Relaxed crystal structures

Al2Sn3N4 (P-3m1), relaxed in r2SCAN+rVV10:
{"group": "P-3m1", "cell": {"a": 3.218, "c": 14.262}, "sites": [["Al", "2d", "1/3", "2/3", 0.1983], ["Sn", "1a", 0, 0, 0], ["Sn", "2d", "1/3", "2/3", 0.5943], ["N", "2c", 0, 0, 0.164], ["N", "2d", "1/3", "2/3", 0.3324]]}

Al2Sn3N4 (P-3m1), relaxed in r2SCAN+rVV10:
{"group": "P-3m1", "cell": {"a": 3.187, "c": 14.879}, "sites": [["Sn", "1a", 0, 0, 0], ["N", "2d", "1/3", "2/3", 0.0765], ["Al", "2d", "1/3", "2/3", 0.1987], ["N", "2d", "1/3", "2/3", 0.7579], ["Sn", "2d", "1/3", "2/3", 0.6142]]}

Al2Sn3N4 (P3m1), relaxed in r2SCAN+rVV10:
{"group": "P3m1", "cell": {"a": 3.159, "c": 141.194}, "sites": [["Sn", "1a", 0, 0, 0], ["N", "1b", "1/3", "2/3", 0.008], ["Al", "1b", "1/3", "2/3", 0.0213], ["N", "1c", "2/3", "1/3", 0.0254], ["Al", "1c", "2/3", "1/3", 0.0388], ["N", "1b", "1/3", "2/3", 0.0429], ["Al", "1b", "1/3", "2/3", 0.0563], ["N", "1c", "2/3", "1/3", 0.0604], ["Al", "1c", "2/3", "1/3", 0.0738], ["N", "1b", "1/3", "2/3", 0.0778], ["Al", "1b", "1/3", "2/3", 0.0913], ["N", "1c", "2/3", "1/3", 0.0953], ["Al", "1c", "2/3", "1/3", 0.1087], ["N", "1b", "1/3", "2/3", 0.1128], ["Al", "1b", "1/3", "2/3", 0.1262], ["N", "1c", "2/3", "1/3", 0.1303], ["Al", "1c", "2/3", "1/3", 0.1437], ["N", "1b", "1/3", "2/3", 0.1478], ["Al", "1b", "1/3", "2/3", 0.1612], ["N", "1c", "2/3", "1/3", 0.1653], ["Al", "1c", "2/3", "1/3", 0.1787], ["N", "1b", "1/3", "2/3", 0.1827], ["Al", "1b", "1/3", "2/3", 0.1961], ["N", "1c", "2/3", "1/3", 0.2002], ["Al", "1c", "2/3", "1/3", 0.2136], ["N", "1b", "1/3", "2/3", 0.2177], ["Al", "1b", "1/3", "2/3", 0.2311], ["N", "1c", "2/3", "1/3", 0.2352], ["Al", "1c", "2/3", "1/3", 0.2486], ["N", "1b", "1/3", "2/3", 0.2526], ["Al", "1b", "1/3", "2/3", 0.2661], ["N", "1c", "2/3", "1/3", 0.27], ["Sn", "1c", "2/3", "1/3", 0.2858], ["Sn", "1c", "2/3", "1/3", 0.3082], ["Sn", "1c", "2/3", "1/3", 0.3299], ["Sn", "1c", "2/3", "1/3", 0.3513], ["Sn", "1c", "2/3", "1/3", 0.3726], ["Sn", "1c", "2/3", "1/3", 0.3942], ["Sn", "1c", "2/3", "1/3", 0.4157], ["Sn", "1c", "2/3", "1/3", 0.4372], ["Sn", "1c", "2/3", "1/3", 0.4587], ["Sn", "1c", "2/3", "1/3", 0.4802], ["Sn", "1c", "2/3", "1/3", 0.5017], ["Sn", "1c", "2/3", "1/3", 0.5233], ["Sn", "1c", "2/3", "1/3", 0.5448], ["Sn", "1c", "2/3", "1/3", 0.5663], ["Sn", "1c", "2/3", "1/3", 0.5878], ["Sn", "1c", "2/3", "1/3", 0.6093], ["Sn", "1c", "2/3", "1/3", 0.6308], ["Sn", "1c", "2/3", "1/3", 0.6523], ["Sn", "1c", "2/3", "1/3", 0.674], ["Sn", "1c", "2/3", "1/3", 0.6953], ["Sn", "1c", "2/3", "1/3", 0.7168], ["Sn", "1c", "2/3", "1/3", 0.738], ["N", "1a", 0, 0, 0.762], ["N", "1a", 0, 0, 0.7698], ["N", "1b", "1/3", "2/3", 0.7898], ["N", "1b", "1/3", "2/3", 0.7976], ["N", "1a", 0, 0, 0.8177], ["N", "1a", 0, 0, 0.8254], ["N", "1b", "1/3", "2/3", 0.8456], ["N", "1b", "1/3", "2/3", 0.8533], ["N", "1a", 0, 0, 0.8735], ["N", "1a", 0, 0, 0.8812], ["N", "1b", "1/3", "2/3", 0.9013], ["N", "1b", "1/3", "2/3", 0.9091], ["N", "1a", 0, 0, 0.9291], ["N", "1a", 0, 0, 0.9368], ["Sn", "1b", "1/3", "2/3", 0.9591], ["N", "1b", "1/3", "2/3", 0.9742], ["Al", "1c", "2/3", "1/3", 0.9788], ["N", "1c", "2/3", "1/3", 0.9917]]}

Al2Sn3N4 (Pm), relaxed in r2SCAN+rVV10:
{"group": "Pm", "cell": {"a": 5.231, "b": 3.187, "c": 8.352, "beta": 101.38}, "sites": [["Al", "1a", 0, 0, 0], ["Al", "1a", 0.4295, 0, 0.7772], ["Sn", "1b", 0.2033, 0.5, 0.3816], ["Sn", "1b", 0.5427, 0.5, 0.1437], ["Sn", "1b", 0.8669, 0.5, 0.6302], ["N", "1a", 0.3628, 0, 0.9926], ["N", "1a", 0.7974, 0, 0.7871], ["N", "1b", 0.2937, 0.5, 0.6775], ["N", "1b", 0.9267, 0.5, 0.1046]]}

Al2Sn3N4 (P3m1), relaxed in r2SCAN+rVV10:
{"group": "P3m1", "cell": {"a": 3.159, "c": 144.139}, "sites": [["Sn", "1a", 0, 0, 0], ["N", "1a", 0, 0, 0.0155], ["Al", "1b", "1/3", "2/3", 0.0192], ["N", "1b", "1/3", "2/3", 0.0325], ["Al", "1a", 0, 0, 0.0363], ["N", "1a", 0, 0, 0.0495], ["Al", "1b", "1/3", "2/3", 0.0534], ["N", "1b", "1/3", "2/3", 0.0666], ["Al", "1a", 0, 0, 0.0704], ["N", "1a", 0, 0, 0.0836], ["Al", "1b", "1/3", "2/3", 0.0875], ["N", "1b", "1/3", "2/3", 0.1007], ["Al", "1a", 0, 0, 0.1046], ["N", "1a", 0, 0, 0.1178], ["Al", "1b", "1/3", "2/3", 0.1216], ["N", "1b", "1/3", "2/3", 0.1348], ["Al", "1a", 0, 0, 0.1387], ["N", "1a", 0, 0, 0.1519], ["Al", "1b", "1/3", "2/3", 0.1558], ["N", "1b", "1/3", "2/3", 0.169], ["Al", "1a", 0, 0, 0.1728], ["N", "1a", 0, 0, 0.186], ["Al", "1b", "1/3", "2/3", 0.1899], ["N", "1b", "1/3", "2/3", 0.2031], ["Al", "1a", 0, 0, 0.207], ["N", "1a", 0, 0, 0.2202], ["Al", "1b", "1/3", "2/3", 0.224], ["N", "1b", "1/3", "2/3", 0.2372], ["Al", "1a", 0, 0, 0.2411], ["N", "1a", 0, 0, 0.2543], ["Al", "1b", "1/3", "2/3", 0.2582], ["N", "1b", "1/3", "2/3", 0.2714], ["Al", "1a", 0, 0, 0.2753], ["Sn", "1a", 0, 0, 0.2945], ["Sn", "1a", 0, 0, 0.3153], ["Sn", "1a", 0, 0, 0.3362], ["Sn", "1a", 0, 0, 0.3576], ["Sn", "1a", 0, 0, 0.3786], ["Sn", "1a", 0, 0, 0.3996], ["Sn", "1a", 0, 0, 0.4206], ["Sn", "1a", 0, 0, 0.4417], ["Sn", "1a", 0, 0, 0.4627], ["Sn", "1a", 0, 0, 0.4838], ["Sn", "1a", 0, 0, 0.5049], ["Sn", "1a", 0, 0, 0.5259], ["Sn", "1a", 0, 0, 0.547], ["Sn", "1a", 0, 0, 0.568], ["Sn", "1a", 0, 0, 0.5891], ["Sn", "1a", 0, 0, 0.6101], ["Sn", "1a", 0, 0, 0.6311], ["Sn", "1a", 0, 0, 0.6522], ["Sn", "1a", 0, 0, 0.6733], ["Sn", "1a", 0, 0, 0.6945], ["Sn", "1a", 0, 0, 0.7153], ["Sn", "1a", 0, 0, 0.7364], ["Sn", "1a", 0, 0, 0.7571], ["N", "1b", "1/3", "2/3", 0.7807], ["N", "1b", "1/3", "2/3", 0.7883], ["N", "1c", "2/3", "1/3", 0.8079], ["N", "1c", "2/3", "1/3", 0.8155], ["N", "1b", "1/3", "2/3", 0.8352], ["N", "1b", "1/3", "2/3", 0.8428], ["N", "1c", "2/3", "1/3", 0.8625], ["N", "1c", "2/3", "1/3", 0.8701], ["N", "1b", "1/3", "2/3", 0.8898], ["N", "1b", "1/3", "2/3", 0.8974], ["N", "1c", "2/3", "1/3", 0.9172], ["N", "1c", "2/3", "1/3", 0.9247], ["N", "1b", "1/3", "2/3", 0.9445], ["N", "1b", "1/3", "2/3", 0.9521], ["N", "1c", "2/3", "1/3", 0.9716], ["N", "1c", "2/3", "1/3", 0.9792]]}

Al2Sn3N4 (P3m1), relaxed in r2SCAN+rVV10:
{"group": "P3m1", "cell": {"a": 3.195, "c": 14.8}, "sites": [["Sn", "1a", 0, 0, 0], ["N", "1b", "1/3", "2/3", 0.073], ["Al", "1b", "1/3", "2/3", 0.1974], ["N", "1c", "2/3", "1/3", 0.2393], ["Al", "1c", "2/3", "1/3", 0.365], ["N", "1b", "1/3", "2/3", 0.4059], ["Sn", "1b", "1/3", "2/3", 0.5531], ["Sn", "1c", "2/3", "1/3", 0.7834], ["N", "1c", "2/3", "1/3", 0.9202]]}

Al2Sn3N4 (R3m), relaxed in r2SCAN+rVV10:
{"group": "R3m", "cell": {"a": 3.193, "c": 88.226}, "sites": [["Al", "3a", 0, 0, 0], ["Al", "3a", 0, 0, 0.056], ["Al", "3a", 0, 0, 0.3613], ["Al", "3a", 0, 0, 0.4173], ["Sn", "3a", 0, 0, 0.1155], ["Sn", "3a", 0, 0, 0.1538], ["Sn", "3a", 0, 0, 0.3002], ["Sn", "3a", 0, 0, 0.5597], ["Sn", "3a", 0, 0, 0.5971], ["Sn", "3a", 0, 0, 0.8567], ["N", "3a", 0, 0, 0.0347], ["N", "3a", 0, 0, 0.0905], ["N", "3a", 0, 0, 0.1772], ["N", "3a", 0, 0, 0.3401], ["N", "3a", 0, 0, 0.3961], ["N", "3a", 0, 0, 0.5362], ["N", "3a", 0, 0, 0.62], ["N", "3a", 0, 0, 0.9789]]}
